Relaxed surfaces of MnSnCo2 (Fm-3m)

Miller indices refer to the conventional cell with roughly a = 6.0 Å. A slab's termination, or an adsorbate's site, needn't be the most stable one. Unless it was free, the lattice is the bulk crystal's, which may come from another functional.

A (110) slab (8 Co, 4 Mn and 4 Sn atoms, net moment 21.8 μB), relaxed in RPBE:
16
Lattice="4.2727 0 0 0 6.0425 0 0 0 20.689" pbc="T T F"
Sn 0 3.021 6.938
Mn 0 0 7.205
Co 2.136 1.529 7.239
Co 2.136 4.514 7.239
Co 0 1.545 9.229
Co 0 4.498 9.229
Sn 2.136 0 9.319
Mn 2.136 3.021 9.279
Mn 0 0 11.41
Sn 0 3.021 11.37
Co 2.136 1.476 11.46
Co 2.136 4.566 11.46
Co 0 1.493 13.45
Mn 2.136 3.021 13.484
Co 0 4.55 13.45
Sn 2.136 0 13.751

A (110) slab with N added as an adsorbate (16 Co, 8 Mn, 1 N and 8 Sn atoms, net moment 41.5 μB), relaxed in RPBE with the first 16 atoms held:
33
Lattice="4.2727 6.0425 0 -4.2727 6.0425 0 0 0 20.689" pbc="T T F"
Sn 0 3.021 5.688
Sn 0 9.064 5.688
Mn 0 0 5.955
Co -2.136 4.514 5.989
Co 2.136 4.514 5.989
Mn 0 6.042 5.955
Co -2.136 7.571 5.989
Co 2.136 7.571 5.989
Co 0 1.545 7.979
Mn -2.136 3.021 8.029
Mn 2.136 3.021 8.029
Co 0 4.498 7.979
Co 0 7.587 7.979
Co 0 10.54 7.979
Sn -2.136 6.042 8.069
Sn 2.136 6.042 8.069
Sn 0 3.021 10.081
Mn 0 6.09 10.144
Sn 0 9.064 10.125
Mn 0 12.037 10.144
Co -2.109 4.557 10.234
Co 2.109 4.557 10.234
Co -2.164 7.528 10.234
Co 2.164 7.528 10.234
Co 0 1.381 12.239
Co 0 4.661 12.239
Co 0 7.574 12.201
Co 0 10.553 12.201
Mn -2.09 3.021 12.333
Mn 2.09 3.021 12.333
Sn -2.136 6.042 12.518
Sn 2.136 6.042 12.518
N 0 3.021 12.843

A (110) slab with O added as an adsorbate (16 Co, 8 Mn, 1 O and 8 Sn atoms, net moment 42.6 μB), relaxed in RPBE with the first 16 atoms held:
33
Lattice="4.2727 6.0425 0 -4.2727 6.0425 0 0 0 20.689" pbc="T T F"
Sn 0 3.021 5.688
Sn 0 9.064 5.688
Mn 0 0 5.955
Co -2.136 4.514 5.989
Co 2.136 4.514 5.989
Mn 0 6.042 5.955
Co -2.136 7.571 5.989
Co 2.136 7.571 5.989
Co 0 1.545 7.979
Mn -2.136 3.021 8.029
Mn 2.136 3.021 8.029
Co 0 4.498 7.979
Co 0 7.587 7.979
Co 0 10.54 7.979
Sn -2.136 6.042 8.069
Sn 2.136 6.042 8.069
Sn 0.006 3.021 10.081
Sn 0.011 9.064 10.121
Mn 0.002 0.009 10.165
Co -2.133 4.56 10.237
Co 2.138 4.553 10.207
Mn 0.002 6.034 10.165
Co -2.135 7.532 10.207
Co 2.139 7.525 10.237
Co 0.012 7.51 12.198
Co 0.012 10.617 12.198
Co -0.06 1.598 12.261
Co -0.06 4.445 12.261
Mn -2.051 9.064 12.256
Mn 2.05 9.064 12.295
Sn 2.102 5.978 12.496
Sn -2.17 6.107 12.496
O -0.686 3.021 13.337

A (110) slab (16 Co, 8 Mn and 8 Sn atoms, net moment 43.4 μB), relaxed in RPBE with the first 16 atoms held:
32
Lattice="4.2727 6.0425 0 -4.2727 6.0425 0 0 0 20.689" pbc="T T F"
Sn 0 3.021 5.688
Sn 0 9.064 5.688
Mn 0 0 5.955
Co -2.136 4.514 5.989
Co 2.136 4.514 5.989
Mn 0 6.042 5.955
Co -2.136 7.571 5.989
Co 2.136 7.571 5.989
Co 0 1.545 7.979
Mn -2.136 3.021 8.029
Mn 2.136 3.021 8.029
Co 0 4.498 7.979
Co 0 7.587 7.979
Co 0 10.54 7.979
Sn -2.136 6.042 8.069
Sn 2.136 6.042 8.069
Sn -0.001 3.021 10.117
Sn -0.001 9.064 10.117
Mn -0.001 0.001 10.16
Co -2.138 4.566 10.211
Co 2.135 4.565 10.21
Mn -0.001 6.042 10.16
Co -2.137 7.52 10.21
Co 2.135 7.519 10.211
Co -0.003 1.494 12.197
Mn 2.135 3.021 12.233
Co -0.003 4.548 12.197
Co -0.002 7.535 12.195
Mn 2.133 9.064 12.232
Co -0.002 10.593 12.195
Sn -2.139 6.043 12.505
Sn 2.134 6.042 12.505
